Relaxed structures: amorphous Si38Mg31Y19Al12 oxynitride with 18% N

A learned potential made each cell by melting and quenching, and DFT then relaxed it at 0 K.

A cell of the glass, with its volume free (Al5Mg13N11O48Si16Y8), relaxed in r2SCAN+rVV10:
101
Lattice="10.8212 0 0 0 10.8212 0 0 0 10.8212" pbc="T T T"
O 4 1.512 0.035
O 6.527 2.664 0.042
Si 10.67 0.165 0.098
N 1.095 9.815 0.339
Mg 3.081 10.464 0.335
Y 10.596 3.135 0.442
N 7.933 6.171 0.509
O 7.229 8.816 0.769
Si 5.213 2.218 0.936
N 10.549 7.491 0.898
O 4.506 3.748 1.02
O 9.928 1.016 1.25
Si 9.329 6.51 1.546
Si 7.051 7.25 1.581
Si 0.754 8.64 1.602
N 5.471 6.747 1.75
O 9.878 4.949 1.915
Mg 6.897 10.502 1.922
O 3.746 10.305 2.183
N 5.635 1.399 2.334
O 2.001 7.914 2.461
O 2.905 1.921 2.592
N 0.39 2.876 2.718
Mg 4.468 5.073 2.659
N 8.317 7.188 2.772
O 0.289 9.696 2.812
O 2.511 4.573 2.87
Si 4.1 0.851 3.008
Y 4.283 8.283 3.075
Si 1.98 3.093 3.278
Si 10.076 4.018 3.288
Y 10.137 0.873 3.416
O 8.222 10.681 3.421
Mg 6.804 2.693 3.518
O 8.737 3.053 3.629
O 6.078 9.435 3.666
O 5.685 4.131 3.833
Y 1.797 6.298 4.085
O 3.975 6.414 4.244
Al 1.135 9.213 4.303
O 4.079 0.755 4.595
Si 7.311 9.971 4.592
N 10.449 4.884 4.679
Y 8.924 6.882 4.825
O 1.991 2.933 4.906
N 0.186 7.801 4.906
O 2.784 8.85 4.92
Mg 5.417 5.484 5.119
O 0.639 10.723 5.09
O 7.955 8.814 5.546
O 6.955 0.408 5.6
Mg 9.349 3.453 5.684
O 9.718 1.557 5.778
Mg 2.722 1.396 5.914
O 7.238 5.815 5.94
Mg 1.099 4.194 6.123
Mg 5.204 0.782 6.194
Si 10.757 0.465 6.469
Si 0.555 7.529 6.513
O 1.459 6.151 6.577
Al 3.068 9.008 6.669
O 4.255 2.259 6.868
Mg 8.119 1.125 7.004
O 7.898 3.426 6.951
O 5.296 4.631 6.983
O 3.98 10.433 7.085
O 1.221 1.121 7.184
Si 6.956 4.804 7.181
O 1.371 8.766 7.271
O 10.029 7.347 7.424
O 9.686 10.44 7.359
O 2.537 3.987 7.535
Mg 8.485 8.813 7.465
O 10.561 3.7 7.568
Si 4.128 3.621 7.653
O 3.994 7.946 7.746
O 6.782 1.348 8.407
Al 9.032 3.933 8.539
Mg 5.109 9.723 8.521
Mg 1.125 2.408 8.569
N 7.502 5.176 8.708
O 7.015 9.483 8.748
Y 1.263 5.338 8.87
O 4.475 3.663 9.233
Si 3.588 7.667 9.324
O 8.721 8.013 9.437
Y 0.139 8.511 9.43
O 1.996 7.293 9.519
O 8.774 2.543 9.665
O 9.968 5.119 9.663
Al 8.586 6.281 9.661
O 4.422 6.393 9.773
O 0.434 1.291 9.948
Si 7.379 1.655 9.851
O 3.956 9.12 10.019
N 1.651 3.658 10.225
Si 7.892 9.455 10.158
O 9.482 10.09 10.177
Al 3.325 3.21 10.516
Y 5.891 5.187 10.579
O 7.347 0.264 10.761

A cell of the glass, with its volume free (Al5Mg13N11O48Si16Y8), relaxed in r2SCAN+rVV10:
101
Lattice="10.6939 0 0 0 10.6939 0 0 0 10.6939" pbc="T T T"
N 6.274 7.304 0.043
Y 2.764 5.569 0.204
Si 4.753 8.054 0.281
O 4.986 9.641 0.284
Y 0.691 0.084 0.428
O 6.787 1.44 0.627
Y 4.893 3.011 0.599
O 0.029 4.862 0.61
N 8.801 6.873 0.686
Si 8.355 1.885 0.818
O 2.909 3.687 1.028
O 6.843 4.512 0.978
N 2.129 9.05 0.952
O 9.242 0.56 1.208
Al 6.061 10.585 1.227
Si 7.477 7.681 1.298
Mg 8.881 4.859 1.384
Mg 10.668 7.197 1.389
Mg 1.004 3.382 1.485
N 4.032 7.163 1.507
N 7.426 9.386 1.738
O 10.287 9.095 1.941
O 1.118 1.482 2.091
O 8.623 2.812 2.138
Si 2.665 7.957 2.188
Si 8.963 9.95 2.195
O 1.596 6.675 2.413
O 5.225 0.576 2.614
O 6.812 7.08 2.726
O 5.142 3.547 3.176
Mg 7.122 3.628 3.171
O 0.691 4.314 3.402
N 8.611 5.239 3.373
Si 1.508 1.165 3.629
Mg 4.836 7.154 3.558
O 3.143 8.215 3.693
O 8.902 10.475 3.751
Mg 4.417 1.852 3.945
O 3.548 5.477 4.041
Si 7.499 6.3 4.026
O 1.849 10.338 4.019
Mg 9.118 1.984 4.081
Al 1.755 5.684 4.052
O 2.558 2.227 4.232
Si 10.033 4.902 4.229
Y 6.587 10.531 4.224
O 7.189 1.984 4.417
Si 4.829 4.556 4.471
O 0.165 1.337 4.591
O 0.104 6.312 4.725
N 6.118 5.639 4.771
O 5.5 8.602 4.829
Mg 10.671 10.036 4.81
Mg 3.554 9.651 4.878
O 8.133 7.385 5.124
N 9.67 3.671 5.305
O 4.73 0.591 5.422
O 4.851 3.597 5.821
Al 6.775 8.172 5.945
Y 1.079 2.876 5.98
O 1.919 4.938 5.963
Mg 6.462 2.377 6.147
O 7.314 9.845 6.322
Mg 9.933 7.182 6.394
N 0.003 9.217 6.651
O 2.938 9.18 6.73
Si 9.148 3.939 6.901
O 7.531 3.715 6.997
Y 5.996 5.213 7.299
O 9.447 5.508 7.274
Si 2.396 5.665 7.324
O 3.929 6.159 7.282
Si 1.471 8.75 7.318
O 6.349 7.384 7.427
O 2.242 1.973 7.53
O 1.47 7.056 7.455
Y 4.061 0.813 7.587
O 6.337 1.239 7.701
Mg 4.391 8.034 7.701
N 10.189 2.984 7.827
Si 6.71 10.366 7.793
O 5.251 9.711 8.1
Al 9.613 9.603 8.268
O 9.445 7.831 8.521
O 2.187 4.676 8.669
O 7.813 9.757 8.792
O 1.651 9.284 8.922
Al 2.321 2.844 9.057
Mg 7.542 7.723 9.05
N 10.235 0.325 9.191
Si 10.199 1.992 9.165
O 7.398 5.543 9.19
Y 9.937 5.872 9.426
O 3.911 2.186 9.517
O 3.656 7.765 9.672
O 0.945 2.331 10.086
O 4.919 4.971 10.057
Si 2.113 8.325 10.14
O 8.995 2.589 10.222
O 1.132 7.033 10.245
Si 6.405 5.551 10.481

A cell of the glass, with its volume free (Al5Mg13N10O48Si16Y7), relaxed in r2SCAN+rVV10:
99
Lattice="10.7566 0 0 0 10.7566 0 0 0 10.7566" pbc="T T T"
Si 9.74 3.492 0.012
O 1.558 7.227 0.107
Si 6.432 9.692 0.146
Al 4.487 4.894 0.303
Mg 1.238 5.229 0.358
Y 7.684 6.495 0.489
N 2.574 9.816 0.569
O 6.581 2.268 0.775
O 9.271 8.097 0.86
O 3.933 3.324 0.956
Si 1.113 10.534 1.134
Si 2.022 8.235 1.24
N 5.554 5.972 1.272
O 9.351 2.806 1.417
Mg 8.125 1.14 1.468
O 1.455 1.332 1.467
O 5.854 9.083 1.628
Al 5.203 2.419 1.766
O 3.396 7.949 2.012
Al 5.063 7.494 2.053
N 0.742 9.18 2.114
Mg 4.156 10.052 2.083
O 1.47 4.347 2.207
Si 9.762 8.828 2.207
Mg 2.553 2.659 2.407
O 4.244 1.162 2.529
O 9.128 10.276 2.452
O 7.952 5.942 2.639
O 1.311 6.819 3.046
O 5.577 3.437 3.218
Mg 6.17 5.356 3.241
O 7.513 1.607 3.365
Mg 9.213 3.282 3.387
Si 1.033 5.3 3.433
O 9.592 7.852 3.536
O 10.137 5.129 3.647
Si 8.952 6.325 3.846
O 5.267 7.189 3.791
Mg 8.822 0.384 4.097
O 3.908 9.563 4.065
O 10.182 1.758 4.254
Si 6.596 2.638 4.251
N 2.232 2.163 4.411
Y 1.392 8.492 4.436
Mg 3.846 0.815 4.462
N 7.658 3.764 4.826
O 1.657 4.94 4.916
Si 4.526 8.223 4.864
Si 0.825 1.41 4.972
O 5.601 1.74 5.225
O 1.041 10.577 5.298
N 8.259 6.368 5.355
O 3.122 7.532 5.4
O 8.458 10.023 5.533
Al 2.023 3.396 5.745
Si 7.845 4.886 6.076
O 0.074 7.883 6.095
Mg 8.804 8.106 6.119
O 5.506 8.507 6.074
Mg 2.661 5.963 6.425
O 3.824 0.495 6.467
O 0.742 2.19 6.535
Si 5.233 1.261 6.796
O 2.899 4.11 7.038
O 6.431 5.034 6.969
Si 7.948 10.483 6.98
O 6.354 0.069 7.136
O 9.056 4.376 7.082
Mg 9.655 2.596 7.52
Y 1.955 10.658 7.453
O 8.741 0.917 7.704
Si 0.381 7.743 7.704
O 8.016 9.064 7.785
O 1.707 6.835 7.862
N 5.319 2.312 8.019
Y 5.598 8.773 8.184
O 0.457 9.289 8.264
O 4.852 6.669 8.421
Si 6.003 5.48 8.486
O 9.862 7.164 8.505
Mg 9.206 5.376 8.743
O 3.299 9.215 8.72
Y 3.563 3.201 8.885
O 7.411 5.878 9.175
Mg 2.954 7.004 9.317
N 2.561 1.06 9.367
Y 6.896 1.712 9.489
O 8.91 2.994 9.459
O 5.394 4.393 9.558
Y 9.291 9.3 9.671
Si 3.457 10.394 9.921
O 2.983 5.185 10.147
O 6.805 8.276 10.123
N 5.122 10.478 10.129
O 0.591 3.219 10.303
Al 1.178 1.6 10.428
O 0.088 0.126 10.634
O 9.762 5.136 10.743
N 7.792 10.654 10.657

A cell of the glass, with its volume free (Al5Mg13N10O49Si15Y9), relaxed in r2SCAN+rVV10:
101
Lattice="10.8173 0 0 0 10.8173 0 0 0 10.8173" pbc="T T T"
Si 9.971 5.399 0.022
O 8.948 6.639 0.117
O 4.677 9.292 0.291
Si 8.448 0.398 0.383
O 10.064 0.662 0.513
O 3.001 6.576 0.475
Si 3.858 2.259 0.707
Mg 7.037 7.263 0.691
N 0.963 8.596 0.854
Si 1.55 7.005 0.996
O 2.644 1.246 1.146
O 9.677 4.212 1.056
Al 5.972 4.278 1.351
O 7.715 0.38 1.8
O 4.731 3.085 1.821
O 6.221 5.895 1.794
Y 0.34 2.184 1.864
Si 5.015 9.352 1.925
O 7.331 3.396 2.049
O 6.438 8.583 2.109
O 1.787 3.74 2.328
O 4.986 0.084 2.442
O 1.083 6.307 2.443
Si 0.433 9.227 2.365
Si 8.831 3.922 2.473
O 9.685 8.765 2.493
O 3.667 8.783 2.603
O 0.78 10.795 2.647
Mg 2.963 0.069 2.719
Mg 7.914 9.541 3.062
Y 6.359 1.629 3.221
N 9.743 2.842 3.309
Si 1.766 5.004 3.274
O 8.711 5.348 3.297
Mg 6.909 6.329 3.571
O 3.242 5.551 3.658
O 1.061 8.547 3.781
Y 10.239 6.919 4.073
O 7.549 0.103 4.393
O 7.956 7.85 4.358
Mg 3.066 8.689 4.402
O 0.795 4.993 4.618
N 2.728 10.743 4.688
O 5.66 5.439 4.774
O 4.695 1.997 4.928
Si 4.114 5.854 4.995
Y 0.611 10.358 5.128
N 7.485 2.675 5.283
Y 9.398 3.879 5.298
Si 8.089 1.114 5.531
O 3.898 7.373 5.535
Si 3.595 0.996 5.634
N 9.804 1.032 5.753
Si 8.43 7.688 5.922
O 9.967 8.521 5.884
N 9.048 6.085 6.116
O 3.552 4.931 6.238
Y 5.713 3.616 6.26
Mg 1.541 4.792 6.531
O 4.53 10.75 6.586
O 2.637 1.799 6.719
O 7.515 0.512 6.971
O 1.328 6.683 7.059
O 1.307 9.5 7.051
Si 10.309 1.561 7.214
N 7.545 8.2 7.228
N 10.536 3.172 7.335
Al 0.319 8.063 7.292
Mg 3.263 6.702 7.426
Al 5.843 0.619 7.507
Mg 3.086 9.858 7.63
O 6.608 4.928 7.921
N 5.443 2.262 8.127
Mg 5.807 8.326 8.136
Y 8.35 6.302 8.298
Y 8.489 9.891 8.347
O 10.4 0.505 8.407
Mg 3.38 2.395 8.45
O 3.88 8.271 8.417
O 1.709 4.341 8.498
O 10.06 8.178 8.718
O 5.967 10.23 8.828
Si 0.292 3.649 8.856
O 4.145 5.539 8.98
O 3.118 0.239 9.244
Si 5.745 5.381 9.235
O 9.898 4.73 9.341
Al 6.286 2.339 9.734
N 6.284 6.917 9.685
O 0.592 2.568 10.024
Al 4.683 10.629 9.992
Y 1.077 0.419 10.104
O 7.769 1.432 10.098
Mg 2.645 4.956 10.12
Mg 4.276 7.524 10.201
O 3.335 3.177 10.326
O 6.106 4.092 10.354
O 8.446 9.675 10.534
Mg 9.916 8.37 10.724
O 5.1 1.366 10.788
O 0.688 5.947 10.814

A cell of the glass, with its volume free (Al5Mg13N11O48Si16Y8), relaxed in r2SCAN+rVV10:
101
Lattice="10.6118 0 0 0 10.6118 0 0 0 10.6118" pbc="T T T"
Mg 2.154 5.538 0.039
Si 7.921 7.951 0.092
Y 4.822 9.261 0.131
O 6.873 10.196 0.197
Si 2.83 2.739 0.448
O 0.937 6.954 0.408
Si 5.808 3.524 0.623
O 6.387 7.619 0.57
Si 1.747 10.439 0.63
N 6.164 1.97 0.877
O 10.134 2.101 0.918
O 1.565 3.806 0.9
N 2.518 1.275 1.146
O 4.133 3.465 1.22
N 6.687 4.77 1.339
O 9.738 4.647 1.351
O 8.829 8.513 1.363
Si 6.708 0.553 1.518
O 3.237 5.901 1.614
Mg 10.045 6.633 1.559
Si 0.098 3.399 1.653
Mg 2.077 7.616 1.946
O 4.036 8.24 1.982
O 1.529 9.612 2.049
Mg 9.862 10.121 1.99
Y 5.259 6.311 2.244
Al 8.21 4.807 2.315
N 5.268 10.484 2.27
Mg 4.69 1.864 2.445
N 8.034 0.568 2.601
O 8.656 6.366 3.074
Mg 2.488 0.41 3.21
O 0.566 3.269 3.203
Y 2.367 4.674 3.216
O 0.939 6.452 3.218
Mg 8.085 8.301 3.185
Si 4.802 9.143 3.151
O 8.528 3.396 3.298
Si 7.809 1.952 3.585
O 6.221 2.296 3.726
N 6.059 8.149 3.769
O 3.352 2.19 3.886
O 9.756 9.378 3.97
O 4.216 5.496 4.248
O 3.589 9.418 4.222
O 1.109 0.557 4.537
Mg 9.911 3.309 4.771
Y 10.174 6.92 4.883
O 8.514 1.612 5.051
Si 0.202 9.965 5.11
Mg 1.893 2.233 5.337
Si 6.506 7.543 5.305
O 1.132 8.59 5.328
Y 4.968 2.804 5.392
O 6.524 5.922 5.427
O 8.12 7.983 5.388
O 2.397 4.343 5.507
Y 7.244 10.365 5.53
Al 2.857 8.618 5.637
O 9.829 4.983 5.82
Si 3.599 5.425 5.803
O 5.41 0.832 6.029
O 0.263 2.641 6.354
N 3.193 6.947 6.427
O 6.99 3.505 6.496
N 6.031 8.467 6.634
O 10.333 10.276 6.635
Si 6.407 4.98 6.796
N 4.684 4.634 6.923
O 3.102 2.007 7.011
N 3.338 9.673 7.073
Al 4.178 0.666 7.231
Y 8.985 2.079 7.348
O 7.722 0.244 7.45
Si 9.945 5.126 7.467
O 9.65 6.762 7.571
Mg 7.888 7.622 7.602
Si 4.826 8.976 7.653
Mg 1.471 3.108 7.92
O 6.923 5.925 7.997
Si 2.98 7.07 8.137
O 8.942 4.15 8.325
O 0.755 4.978 8.268
Y 1.245 9.998 8.298
O 1.584 7.824 8.449
O 5.335 10.313 8.577
Al 4.23 4.293 8.697
O 4.324 7.89 8.786
O 0.409 1.756 8.88
O 3.213 5.711 9.026
Al 7.432 10.489 9.13
O 7.983 8.746 9.229
Mg 0.029 6.895 9.302
O 3.028 3.149 9.479
O 8.609 1.192 9.562
Mg 7.621 5.054 9.623
O 5.675 4.02 9.651
Si 10.123 1.227 10.133
O 2.742 9.796 10.121
O 8.761 6.578 10.336
N 0.178 10.356 10.544

A cell of the glass, with its volume free (Al5Mg13N11O48Si16Y8), relaxed in r2SCAN+rVV10:
101
Lattice="10.5925 0 0 0 10.5925 0 0 0 10.5925" pbc="T T T"
O 10.338 1.468 0.11
Mg 8.644 2.867 0.074
Al 5.706 8.315 0.063
Si 1.083 2.444 0.214
N 3.916 7.623 0.286
Si 3.372 0.682 0.501
Mg 8.33 5.842 0.484
Mg 4.918 5.753 0.628
O 6.731 6.986 0.577
O 4.685 1.633 0.737
N 0.593 3.999 0.721
O 3.27 4.462 0.706
O 6.355 9.628 1.11
N 9.841 7.288 1.209
N 2.088 1.528 1.267
O 7.671 1.618 1.314
O 3.743 9.997 1.454
O 8.522 4.254 1.58
Si 1.858 4.697 1.592
Si 3.197 8.428 1.684
Mg 3.745 2.914 1.868
Y 8.074 8.495 2.04
Mg 0.817 0.084 2.078
N 1.81 6.262 2.149
Si 0.589 7.412 2.246
N 1.592 8.814 2.258
O 5.286 5.097 2.446
O 9.399 10.429 2.471
Si 8.374 1.094 2.649
Mg 5.261 9.811 2.837
O 4.236 8.026 2.894
O 2.358 3.872 2.996
O 7.793 6.469 3.032
Si 8.826 3.965 3.089
O 9.318 2.365 3.232
Si 6.559 5.495 3.33
O 7.271 0.835 3.806
Y 3.478 6.097 3.799
O 10.503 7.738 3.754
O 7.347 4.133 3.909
O 10.036 4.688 3.868
O 6.765 8.825 3.93
O 4.43 0.681 3.972
O 1.749 0.162 4.102
Y 0.733 2.832 4.269
Al 1.3 8.87 4.333
Mg 5.875 1.967 4.561
O 5.831 6.268 4.677
Mg 9.521 6.413 4.756
Si 3.09 0.722 4.878
O 2.462 7.655 4.912
O 2.802 2.381 5.14
O 5.132 3.7 5.123
Si 6.62 7.688 5.098
Mg 7.134 10.229 5.449
O 8.018 7.168 5.703
O 3.027 5.106 5.8
Si 3.725 3.644 5.936
O 10.457 1.163 5.979
O 0.561 9.042 5.997
Mg 6.856 4.655 6.056
O 8.68 3.82 6.178
O 0.799 3.602 6.25
O 5.942 8.566 6.281
O 3.098 0.183 6.403
N 6.13 1.183 6.411
O 10.357 5.93 6.57
Si 10.253 10.234 6.685
Y 1.786 6.849 6.763
Si 10.062 4.34 6.87
N 8.599 9.987 6.871
Y 8.281 1.778 7.199
Y 1.659 1.858 7.439
N 3.867 2.973 7.474
Si 5.357 2.105 7.623
O 6.867 5.844 7.684
Y 4.737 9.818 7.711
O 6.5 3.343 7.808
Y 7.853 7.926 7.918
O 2.919 8.376 8.101
N 0.388 0.033 8.257
O 10.038 3.793 8.392
Si 6.54 4.713 8.798
O 5.347 1.081 8.877
O 2.137 5.756 8.854
Al 1.747 9.584 8.91
O 6.113 8.759 9.022
Mg 3.322 4.107 9.244
O 8.202 1.298 9.3
O 9.439 6.714 9.313
O 1.88 2.693 9.402
O 5.098 4.924 9.469
Mg 0.309 5.11 9.526
O 3.009 0.04 9.609
Al 9.623 0.277 9.55
Al 2.65 7.287 9.607
O 7.684 4.414 9.861
N 1.111 8.232 9.913
O 9.12 9.235 10.062
Si 10.114 7.908 10.247
Mg 6.435 0.831 10.563
